Relaxed point defects in Er8WMo7O24 (P-1)

Each is one defect in a periodic cell, named by the atoms that it adds and removes. Nearby atoms may have rearranged, and its site needn't be the most stable one. Unless it was free, the lattice is the bulk crystal's, which may come from another functional.

One Mo vacancy (Er32Mo27O96W4, net moment 4 μB), relaxed in r2SCAN+U:
159
Lattice="10.7782 -0.0202 7.8072 10.801 -0.0193 -7.8011 -10.8072 11.5537 15.6026" pbc="T T T"
O 10.041 0.385 -5.907
Mo 8.137 2.84 -3.88
O 9.902 1.696 -3.422
Er 8.197 0.369 -1.888
Er 13.648 0.367 -1.9
O 7.337 2.466 -1.946
O 9.74 1.731 -0.593
O 15.22 1.783 -0.495
O 4.522 1.921 -0.418
W 10.784 -0.015 -0.023
Mo 16.172 -0.027 0.029
Mo 5.427 0.063 -0.021
Mo 8.076 2.888 0.013
Mo 5.415 5.764 0.046
O 1.599 1.092 0.342
O 7.233 1.022 0.464
O 17.904 1.053 0.515
O 12.462 1.108 0.563
O 6.423 4.017 0.668
O 4.62 0.369 1.935
O 9.993 0.367 1.931
Er 0.126 2.515 1.929
Er 5.449 2.49 1.946
Er 10.863 2.486 1.93
O 3.412 3.289 1.933
Er 8.001 5.395 1.932
O 15.418 0.391 1.973
Er 16.307 2.467 1.974
O 8.832 3.275 1.969
O 14.246 3.256 1.953
Er 2.621 5.42 2.024
O 4.649 6.168 1.996
O 1.631 1.082 3.221
O 11.812 4.023 3.234
O 7.026 1.103 3.326
O 17.888 1.083 3.336
O 1.023 4.04 3.257
O 12.426 1.018 3.399
O 6.248 3.88 3.514
O 7.163 6.809 3.462
Mo 2.669 2.885 3.887
Mo 8.054 2.867 3.902
Mo 13.459 2.865 3.885
Mo 0.032 5.793 3.925
Mo 5.363 5.775 3.963
O 9.863 1.763 4.332
O 4.495 7.665 4.379
O 4.311 1.699 4.477
O 15.117 1.707 4.517
O 9.102 4.605 4.476
O 3.607 4.711 4.473
O -1.584 4.568 4.553
Er 8.09 0.39 5.843
Er 13.568 0.359 5.828
O 1.933 2.457 5.83
O 12.699 2.483 5.816
Er 5.211 3.279 5.792
Er 16.073 3.259 5.814
O 11.558 5.352 5.833
Er 8.158 6.149 5.836
O 2.037 8.262 5.754
O 7.291 2.47 5.86
Er -0.082 3.279 5.914
Er 10.649 3.304 5.879
O 6.152 5.327 5.886
O 0.771 5.394 5.872
Er 2.799 6.316 6.261
O 9.727 1.685 7.174
O 14.531 4.597 7.23
O 3.782 4.586 7.311
O 9.065 4.663 7.263
O -1.882 4.785 7.377
O 4.523 7.506 7.384
O -0.856 7.639 7.419
O 9.919 7.624 7.477
W 10.711 0.002 7.741
Mo 2.674 2.885 7.805
Mo 8.081 2.867 7.808
Mo 13.471 2.874 7.76
Mo -0.043 5.711 7.813
Mo 5.466 5.719 7.85
Mo 10.799 5.731 7.797
Mo 8.075 8.623 7.808
Mo -2.666 8.662 7.846
O 0.785 3.799 8.122
O 11.625 3.819 8.14
O 12.621 6.707 8.219
O 0.842 9.889 8.182
O 1.75 6.632 8.278
O 7.182 6.811 8.359
O -3.735 6.957 8.446
O 6.466 3.971 8.473
Er 2.63 10.974 9.355
Er 0.315 8.217 9.518
Er 5.237 8.32 9.534
Er 10.846 8.224 9.698
Er -2.841 11.113 9.73
O 8.863 3.249 9.768
Er 7.995 5.349 9.778
Er 2.661 5.43 9.84
O 10.038 6.108 9.765
O -0.772 6.196 9.762
O 4.72 6.157 9.809
Er -5.26 8.28 9.815
O -1.838 9.044 9.774
O 8.823 9.019 9.775
O 3.311 9.024 9.851
O 12.377 6.969 10.989
O 1.619 6.957 11.087
O 6.334 9.676 11.094
O -4.288 9.846 11.063
O 0.946 9.818 11.083
O 6.339 3.907 11.299
O 7.299 6.68 11.402
W 0.044 11.518 11.634
Mo -0.027 5.797 11.699
Mo 8.074 8.625 11.718
Mo -2.669 8.661 11.725
Mo -5.393 11.534 11.711
Mo 5.334 11.474 11.69
Mo 5.414 5.776 11.761
Mo 2.646 8.68 11.767
O 3.621 4.704 12.188
O -1.621 10.497 12.223
O 4.323 7.502 12.328
O 9.811 7.569 12.336
O -7.104 10.437 12.275
O -1.064 7.493 12.441
O 3.736 10.346 12.443
Er 8.194 6.142 13.587
O -4.643 11.146 13.644
O 0.768 11.137 13.599
O 6.149 5.362 13.714
Er 2.812 6.168 13.729
O 1.879 8.239 13.708
O -3.517 8.287 13.664
O 7.345 8.255 13.689
Er -0.142 9.029 13.737
Er 5.285 8.99 13.687
O 6.096 11.11 13.66
Er 10.9 8.936 13.763
Er -5.679 9.072 13.825
O -1.699 10.392 15.037
O 4.396 7.544 15.101
O 8.999 10.521 15.122
O -7.156 10.655 15.142
O 3.555 10.522 15.249
Mo 2.685 8.633 15.63
O -4.462 9.764 16.049
O 6.351 9.717 16.114
O 0.983 9.763 16.156
O 3.483 9.067 17.538
Er 2.587 11.132 17.482
Er -2.896 11.109 17.578
O 0.902 9.828 18.99
Mo 2.688 8.648 19.464
W -0.076 11.526 19.458
O -1.833 10.61 19.866
O 0.65 11.164 21.399
